Relaxed structures from a DFT study of an O vacancy holding one H in amorphous In-Zn oxide (In:Zn = 1:3)

They can include metastable forms and reference structures, such as a clean host or a free molecule. Learned potentials proposed many of the starting structures, and made any amorphous part.

A periodic cell (HIn18O80Zn54, charge +1), relaxed in r2SCAN:
153
Lattice="12.3602 0 0 0 12.3602 0 0 0 12.3602" pbc="T T T"
O 11.15 9.961 0.104
O 4.986 6.93 0.348
O 1.106 7.979 0.43
Zn 0.708 9.941 0.512
Zn 3.537 1.548 0.555
O 2.862 4.864 0.738
O 11.457 3.3 0.903
In 1.171 3.597 0.878
O 6.8 4.345 0.922
Zn 11.589 7.08 1.013
O 3.899 11.922 0.965
O 6.624 0.94 1.076
O 1.528 1.443 1.053
Zn 8.803 3.975 1.072
Zn 2.049 6.517 1.347
Zn 4.035 8.585 1.329
O 9.683 5.622 1.477
O 8.823 8.645 1.466
O 10.348 12.233 1.455
Zn 8.458 0.322 1.648
Zn 5.934 5.923 1.795
Zn 10.919 1.689 1.855
Zn 6.268 2.697 1.862
O 0.316 5.619 1.948
Zn 10.382 9.927 1.905
Zn 2.195 12.029 1.919
O 4.391 2.279 2.031
O 8.958 2.267 1.97
O 1.138 10.5 2.33
Zn 3.636 3.973 2.428
Zn 11.041 4.599 2.415
In 5.434 12.016 2.389
In 7.127 9.231 2.48
O 5.098 9.757 2.53
Zn 8.971 6.92 2.614
O 11.462 8.254 2.561
O 2.872 7.678 2.681
O 7.471 11.341 2.66
O 7.005 7.113 2.895
Zn 1.069 8.599 2.903
O 1.806 3.632 2.956
O 4.81 5.169 3.318
O 11.83 1.695 3.6
Zn 1.417 1.924 3.691
O 2.355 0.267 3.755
Zn 1.186 5.292 3.776
O 10.098 10.528 3.784
O 6.63 2.383 3.874
In 8.644 2.609 4.018
O 10.09 3.998 4.025
Zn 11.017 12.283 4.056
Zn 3.915 6.682 4.189
Zn 1.449 10.904 4.407
O 9.429 7.095 4.547
Zn 8.293 11.187 4.513
O 5.193 12.083 4.494
O 9.27 0.722 4.628
In 10.825 8.703 4.576
O 7.204 9.383 4.629
Zn 5.638 3.965 4.658
O 0.514 9.013 4.801
In 5.086 9.845 4.87
Zn 3.606 0.871 5.064
Zn 11.704 3.036 5.08
O 12.167 4.928 5.082
O 2.234 6.207 5.132
In 7.211 7.26 5.102
O 7.092 5.111 5.222
Zn 10.32 5.52 5.233
O 2.978 9.835 5.158
O 5.102 7.658 5.401
O 0.039 11.897 5.437
Zn 2.022 8.085 5.58
In 6.356 1.137 5.747
O 1.652 2.578 5.714
O 4.624 2.551 5.7
O 7.505 11.77 6.311
Zn 9.553 1.173 6.515
O 10.158 9.301 6.523
O 7.919 2.442 6.59
Zn 0.677 5.655 6.595
O 2.828 0.095 6.712
Zn 11.58 10.639 6.686
In 0.853 0.971 6.764
O 11.307 2.229 6.853
In 3.122 3.569 6.911
In 7.921 4.883 7.051
O 9.963 5.067 7.126
O 12.019 7.171 7.128
O 5.014 9.873 7.069
O 7.951 7.081 7.199
In 2.96 10.368 7.25
Zn 8.842 10.551 7.271
O 4.26 5.281 7.443
Zn 10.098 7.426 7.357
Zn 4.822 7.896 7.372
O 10.224 11.96 7.442
O 2.704 8.055 7.546
O 0.85 10.265 7.655
Zn 6.168 11.245 7.798
O 1.573 4.735 8.014
Zn 0.724 8.328 8.113
Zn 4.133 0.493 8.155
Zn 10.738 3.616 8.171
Zn 2.85 6.27 8.4
Zn 7.656 2.39 8.529
O 3.412 2.315 8.603
O 7.596 10.056 8.644
O 0.671 0.768 8.908
O 7.138 4.284 8.872
Zn 5.448 5.343 8.902
In 10.918 0.545 9.137
O 9.515 2.109 9.076
O 5.547 7.343 9.183
In 7.651 7.92 9.161
O 3.086 11.251 9.235
O 9.832 7.864 9.252
H 6.115 0.859 9.484
In 0.988 11.007 9.636
O 11.292 4.606 9.825
O 6.438 1.676 9.942
Zn 1.957 1.937 9.924
Zn 0.975 4.825 9.894
O 0.741 8.829 9.999
O 11.196 11.002 10.008
Zn 4.609 2.628 10.14
Zn 10.083 6.047 10.25
O 2.457 6.207 10.348
Zn 7.485 10.621 10.52
In 11.074 8.937 10.598
O 5.105 4.417 10.666
O 5.716 11.433 10.708
O 8.159 6.29 10.753
Zn 8.991 1.631 11
O 3.509 1.279 11.05
O 1.03 3.25 11.066
In 7.18 4.532 11.13
Zn 2.131 8.008 11.109
O 11.16 1.222 11.211
Zn 5.394 8.17 11.16
O 7.271 8.796 11.166
Zn 11.169 3.299 11.3
In 3.722 11.263 11.273
O 8.52 12.161 11.3
O 8.932 3.425 11.531
Zn 3.891 5.6 11.644
Zn 6.516 0.46 11.669
O 10.61 7.237 11.741
O 3.719 9.122 11.721
O 1.453 11.394 11.682
Zn 10.386 11.671 11.91
Zn 0.48 0.723 12.019
Zn 8.646 7.675 12.147

A periodic cell (HIn18O80Zn54, charge +1), relaxed in HSE06:
153
Lattice="12.3602 0 0 0 12.3602 0 0 0 12.3602" pbc="T T T"
O 11.135 9.969 0.095
O 4.983 6.924 0.346
O 1.1 7.988 0.424
Zn 0.693 9.95 0.512
Zn 3.533 1.532 0.557
O 2.833 4.867 0.725
O 11.464 3.3 0.901
In 1.169 3.587 0.882
O 6.801 4.344 0.912
O 1.527 1.445 1.046
Zn 11.587 7.089 1.013
O 3.899 11.913 0.975
O 6.614 0.917 1.095
Zn 8.797 3.976 1.058
Zn 2.025 6.517 1.345
Zn 4.03 8.576 1.326
O 10.341 12.244 1.444
O 9.677 5.62 1.484
O 8.802 8.638 1.47
Zn 8.454 0.32 1.661
Zn 5.937 5.916 1.8
Zn 10.907 1.696 1.863
Zn 6.273 2.686 1.865
Zn 10.365 9.92 1.899
Zn 2.196 12.041 1.931
O 4.395 2.32 1.994
O 8.947 2.274 1.975
O 0.306 5.628 1.958
O 1.141 10.508 2.327
Zn 3.627 3.991 2.411
Zn 11.036 4.6 2.411
In 5.443 11.976 2.381
In 7.125 9.212 2.498
O 5.108 9.742 2.529
Zn 8.975 6.92 2.626
O 11.452 8.266 2.559
O 2.861 7.674 2.673
O 7.472 11.315 2.652
O 1.8 3.638 2.948
O 7.009 7.105 2.908
Zn 1.064 8.613 2.9
O 4.806 5.165 3.324
O 11.831 1.702 3.601
Zn 1.416 1.94 3.71
O 2.355 0.282 3.76
Zn 1.174 5.286 3.785
O 10.101 10.531 3.782
O 6.643 2.393 3.887
In 8.648 2.598 4.017
O 10.074 3.995 4.026
Zn 11.024 12.287 4.069
Zn 3.909 6.677 4.19
Zn 1.455 10.913 4.41
Zn 8.295 11.183 4.5
O 5.203 12.076 4.478
O 9.283 0.732 4.626
O 9.441 7.106 4.557
In 10.824 8.715 4.565
O 7.189 9.37 4.63
Zn 5.646 3.967 4.668
O 0.506 9.018 4.797
In 5.081 9.84 4.872
Zn 3.616 0.855 5.072
Zn 11.675 3.032 5.085
O 12.158 4.916 5.085
O 2.22 6.227 5.125
In 7.206 7.262 5.107
Zn 10.312 5.513 5.238
O 2.981 9.843 5.167
O 7.077 5.133 5.261
O 5.101 7.664 5.399
O 0.049 11.907 5.445
Zn 2.016 8.1 5.586
In 6.36 1.133 5.745
O 4.633 2.54 5.71
O 1.673 2.572 5.732
O 7.523 11.767 6.284
Zn 9.548 1.164 6.522
O 10.17 9.314 6.507
O 7.912 2.42 6.585
Zn 0.676 5.657 6.588
O 2.822 0.093 6.72
Zn 11.594 10.644 6.689
In 0.857 0.977 6.763
O 11.315 2.219 6.855
In 3.133 3.555 6.922
In 7.922 4.914 7.067
O 9.951 5.051 7.123
O 12.023 7.168 7.148
O 5.005 9.883 7.057
O 7.959 7.096 7.203
In 2.964 10.379 7.255
Zn 8.853 10.556 7.276
Zn 10.108 7.465 7.365
Zn 4.816 7.914 7.37
O 4.257 5.257 7.453
O 2.708 8.052 7.549
O 10.235 11.959 7.452
O 0.863 10.264 7.659
Zn 6.186 11.244 7.767
O 1.574 4.73 8.006
Zn 4.14 0.506 8.145
Zn 0.738 8.331 8.119
Zn 10.728 3.609 8.172
Zn 2.85 6.257 8.393
Zn 7.655 2.396 8.519
O 3.421 2.323 8.61
O 7.598 10.052 8.637
O 0.674 0.762 8.898
O 7.142 4.287 8.863
Zn 5.453 5.347 8.903
In 10.933 0.538 9.134
O 9.521 2.087 9.061
O 5.559 7.344 9.171
In 7.655 7.924 9.161
O 3.08 11.235 9.243
O 9.831 7.884 9.263
H 6.134 0.863 9.493
In 0.993 11.002 9.634
O 11.29 4.604 9.829
Zn 1.969 1.933 9.918
Zn 0.976 4.817 9.887
O 6.453 1.673 9.953
O 0.733 8.836 10.003
O 11.211 11.002 10.002
Zn 4.623 2.618 10.146
Zn 10.087 6.058 10.254
O 2.46 6.208 10.345
Zn 7.462 10.618 10.508
In 11.08 8.945 10.6
O 5.12 4.413 10.666
O 8.157 6.285 10.741
O 5.707 11.421 10.753
O 3.516 1.273 11.048
Zn 8.999 1.63 10.974
O 1.034 3.242 11.066
In 7.183 4.538 11.129
Zn 2.127 8.009 11.106
O 11.162 1.217 11.199
Zn 5.393 8.166 11.158
O 7.272 8.788 11.151
Zn 11.185 3.29 11.297
In 3.717 11.258 11.276
O 8.51 12.162 11.29
O 8.914 3.42 11.52
Zn 3.889 5.585 11.644
Zn 6.529 0.455 11.679
O 10.605 7.255 11.739
O 3.719 9.122 11.719
O 1.451 11.394 11.672
Zn 10.369 11.677 11.904
Zn 0.485 0.72 12.013
Zn 8.646 7.68 12.137

A periodic cell (HIn18O80Zn54, charge +1), relaxed in r2SCAN:
153
Lattice="12.3602 0 0 0 12.3602 0 0 0 12.3602" pbc="T T T"
O 11.154 9.96 0.081
O 4.995 6.916 0.375
Zn 3.576 1.536 0.497
O 1.084 7.986 0.457
Zn 0.691 9.953 0.528
O 2.857 4.878 0.74
O 11.501 3.253 0.922
In 1.197 3.581 0.87
O 6.826 4.295 0.879
O 6.575 0.858 0.98
O 1.582 1.436 1.015
Zn 8.825 3.988 1.026
Zn 11.552 7.058 1.039
O 3.877 11.919 1.017
Zn 8.43 0.263 1.445
Zn 2.029 6.514 1.356
Zn 4.066 8.511 1.353
O 8.849 8.617 1.449
O 10.345 12.186 1.441
O 9.722 5.604 1.511
Zn 10.917 1.632 1.827
Zn 6.302 2.631 1.777
Zn 5.983 5.867 1.771
O 8.945 2.228 1.883
Zn 10.385 9.951 1.897
O 4.411 2.302 1.965
O 0.317 5.613 1.967
Zn 2.171 12.079 1.952
O 1.142 10.519 2.336
Zn 3.657 3.976 2.405
Zn 11.07 4.547 2.422
In 5.486 11.969 2.351
In 7.15 9.2 2.45
O 5.124 9.732 2.508
Zn 8.995 6.915 2.622
O 11.466 8.268 2.567
O 7.524 11.314 2.623
O 2.87 7.659 2.701
O 7.023 7.083 2.881
Zn 1.073 8.599 2.883
O 1.829 3.625 2.955
O 4.835 5.149 3.32
O 11.823 1.686 3.601
Zn 1.408 1.951 3.735
O 2.347 0.29 3.795
O 6.649 2.352 3.842
Zn 1.201 5.281 3.782
O 10.151 10.533 3.804
In 8.678 2.558 3.919
O 10.101 3.963 4.03
Zn 11.032 12.292 4.104
Zn 3.941 6.656 4.19
Zn 1.445 10.895 4.387
Zn 8.34 11.143 4.487
O 5.228 12.073 4.457
Zn 5.673 3.928 4.639
O 9.451 7.095 4.554
In 10.856 8.696 4.594
O 7.229 9.359 4.598
O 9.267 0.721 4.673
O 0.55 9.015 4.799
In 5.127 9.843 4.857
Zn 3.659 0.866 5.03
Zn 11.688 3.021 5.109
O 12.174 4.912 5.079
O 2.26 6.177 5.146
In 7.223 7.244 5.096
O 3.01 9.852 5.12
O 7.103 5.102 5.195
Zn 10.322 5.506 5.217
O 5.111 7.678 5.393
O 0.097 11.92 5.468
Zn 2.058 8.07 5.557
In 6.496 1.081 5.654
O 1.675 2.6 5.734
O 4.636 2.533 5.753
O 7.538 11.689 6.29
O 10.189 9.316 6.538
Zn 9.568 1.221 6.562
O 7.923 2.429 6.608
Zn 0.625 5.662 6.611
Zn 11.599 10.665 6.692
O 2.97 0.162 6.819
In 0.925 0.984 6.799
O 11.357 2.224 6.895
In 3.106 3.712 6.86
In 7.945 4.838 7.013
O 9.985 5.053 7.113
O 12.002 7.211 7.084
O 5.02 9.918 7.075
O 7.962 7.071 7.188
In 2.978 10.41 7.177
Zn 8.886 10.557 7.316
O 4.241 5.41 7.411
Zn 10.076 7.42 7.357
Zn 4.815 7.901 7.36
O 10.257 11.982 7.442
O 2.701 8.105 7.53
Zn 4.58 1.047 7.677
O 0.89 10.31 7.664
Zn 6.235 11.228 7.808
O 1.563 4.783 8.02
Zn 0.721 8.353 8.075
Zn 10.707 3.604 8.201
Zn 2.827 6.328 8.433
Zn 7.473 2.312 8.532
O 3.509 2.449 8.568
O 7.631 10.068 8.691
O 7.077 4.29 8.772
O 0.746 0.733 8.935
Zn 5.428 5.374 8.887
O 9.454 2.078 9.018
In 10.933 0.583 9.138
H 3.231 12.013 9.115
O 5.536 7.383 9.176
In 7.646 7.899 9.168
O 9.813 7.815 9.261
O 3.068 11.078 9.314
In 0.889 10.957 9.673
O 11.305 4.585 9.835
Zn 2.054 1.986 9.88
Zn 0.961 4.82 9.909
O 0.7 8.802 9.984
O 11.134 10.979 9.972
Zn 4.737 2.594 10.136
Zn 10.033 5.975 10.285
O 6.696 2.139 10.364
O 2.424 6.219 10.361
O 5.059 4.469 10.624
In 11.026 8.897 10.611
Zn 7.481 10.622 10.593
O 5.676 11.385 10.673
O 8.107 6.202 10.756
Zn 8.818 1.664 10.914
O 3.573 1.215 10.982
In 7.171 4.341 11.037
O 1.088 3.225 11.053
Zn 2.083 7.994 11.133
O 11.218 1.193 11.188
Zn 5.398 8.12 11.159
O 7.271 8.767 11.18
Zn 11.127 3.259 11.318
In 3.748 11.174 11.409
O 8.511 12.163 11.358
Zn 6.382 0.565 11.48
O 9.077 3.453 11.512
Zn 3.89 5.597 11.645
O 3.708 9.064 11.738
O 1.481 11.369 11.665
O 10.586 7.194 11.752
Zn 10.406 11.693 11.871
Zn 0.554 0.757 11.953
Zn 8.608 7.596 12.147

A periodic cell (HIn18O80Zn54, charge +1), relaxed in HSE06:
153
Lattice="12.3602 0 0 0 12.3602 0 0 0 12.3602" pbc="T T T"
O 11.14 9.974 0.069
O 4.991 6.91 0.371
Zn 3.572 1.522 0.502
O 1.08 7.995 0.453
Zn 0.676 9.961 0.525
O 2.829 4.877 0.728
O 11.508 3.255 0.92
In 1.194 3.569 0.871
O 6.828 4.294 0.87
O 6.573 0.844 1.002
O 1.582 1.437 1.01
Zn 8.818 3.993 1.018
Zn 11.548 7.066 1.039
O 3.881 11.909 1.026
Zn 2.006 6.511 1.356
Zn 4.062 8.501 1.35
O 10.334 12.2 1.432
Zn 8.427 0.269 1.475
O 9.718 5.607 1.515
O 8.826 8.613 1.452
Zn 10.905 1.643 1.84
Zn 6.307 2.625 1.784
Zn 5.983 5.862 1.775
O 8.936 2.242 1.901
O 4.417 2.332 1.936
Zn 10.366 9.949 1.888
O 0.307 5.626 1.98
Zn 2.175 12.088 1.96
O 1.145 10.525 2.33
In 5.494 11.937 2.345
Zn 3.647 3.986 2.391
Zn 11.066 4.55 2.417
In 7.146 9.182 2.47
O 5.132 9.718 2.506
Zn 8.997 6.917 2.632
O 11.453 8.285 2.561
O 7.52 11.289 2.62
O 2.86 7.654 2.693
O 1.821 3.629 2.946
O 7.026 7.076 2.894
Zn 1.066 8.61 2.877
O 4.83 5.141 3.324
O 11.823 1.694 3.605
O 2.346 0.303 3.797
Zn 1.406 1.964 3.752
Zn 1.189 5.274 3.791
O 10.149 10.539 3.801
O 6.661 2.358 3.861
In 8.68 2.557 3.931
O 10.087 3.966 4.029
Zn 11.034 12.299 4.119
Zn 3.934 6.647 4.192
Zn 1.447 10.901 4.384
O 5.238 12.062 4.443
Zn 8.34 11.139 4.476
O 9.461 7.107 4.562
In 10.852 8.711 4.579
O 7.21 9.348 4.602
O 9.279 0.735 4.672
Zn 5.678 3.931 4.652
O 0.538 9.018 4.792
In 5.116 9.834 4.851
Zn 3.668 0.849 5.03
Zn 11.664 3.021 5.113
O 12.165 4.903 5.083
O 2.246 6.197 5.139
In 7.219 7.246 5.101
O 3.008 9.859 5.129
O 7.09 5.121 5.23
Zn 10.316 5.503 5.22
O 5.11 7.68 5.389
O 0.105 11.926 5.475
Zn 2.047 8.083 5.563
In 6.5 1.079 5.655
O 4.635 2.523 5.762
O 1.689 2.594 5.751
O 7.561 11.692 6.268
O 10.204 9.324 6.522
Zn 9.567 1.213 6.57
O 7.924 2.418 6.6
Zn 0.629 5.666 6.603
Zn 11.615 10.667 6.698
O 2.959 0.157 6.819
In 0.924 0.988 6.797
O 11.364 2.217 6.896
In 3.109 3.694 6.878
In 7.946 4.864 7.028
O 9.974 5.039 7.11
O 12.013 7.207 7.113
O 5.008 9.925 7.058
O 7.968 7.082 7.191
In 2.979 10.42 7.178
Zn 8.904 10.56 7.322
O 4.237 5.381 7.42
Zn 10.09 7.455 7.364
Zn 4.808 7.915 7.358
O 2.706 8.101 7.533
O 10.271 11.98 7.452
Zn 4.569 1.054 7.662
O 0.907 10.308 7.671
Zn 6.257 11.214 7.76
O 1.564 4.774 8.013
Zn 0.738 8.355 8.089
Zn 10.702 3.599 8.2
Zn 2.828 6.311 8.426
Zn 7.481 2.318 8.522
O 3.52 2.45 8.575
O 7.63 10.062 8.677
O 7.083 4.288 8.767
O 0.747 0.728 8.925
Zn 5.437 5.375 8.887
O 9.468 2.061 9.007
In 10.947 0.575 9.139
H 3.235 12.006 9.132
O 5.549 7.382 9.163
In 7.651 7.898 9.165
O 9.812 7.839 9.269
O 3.071 11.073 9.32
In 0.896 10.958 9.671
O 11.304 4.582 9.839
Zn 2.067 1.982 9.875
Zn 0.962 4.809 9.904
O 0.696 8.813 9.993
O 11.152 10.978 9.964
Zn 4.748 2.593 10.146
Zn 10.041 5.988 10.286
O 6.703 2.134 10.362
O 2.426 6.22 10.358
O 5.076 4.469 10.626
In 11.033 8.908 10.612
Zn 7.46 10.616 10.574
O 8.11 6.193 10.743
O 5.668 11.376 10.726
Zn 8.814 1.665 10.888
O 3.581 1.214 10.982
In 7.178 4.341 11.034
O 1.094 3.214 11.053
Zn 2.081 7.992 11.131
O 11.222 1.186 11.178
Zn 5.4 8.116 11.156
O 7.274 8.757 11.16
Zn 11.124 3.252 11.317
O 8.502 12.163 11.332
In 3.744 11.168 11.419
Zn 6.403 0.56 11.493
O 9.07 3.449 11.509
Zn 3.887 5.581 11.644
O 10.584 7.214 11.748
O 3.71 9.065 11.737
O 1.484 11.37 11.655
Zn 0.562 0.759 11.942
Zn 10.386 11.705 11.866
Zn 8.611 7.601 12.135
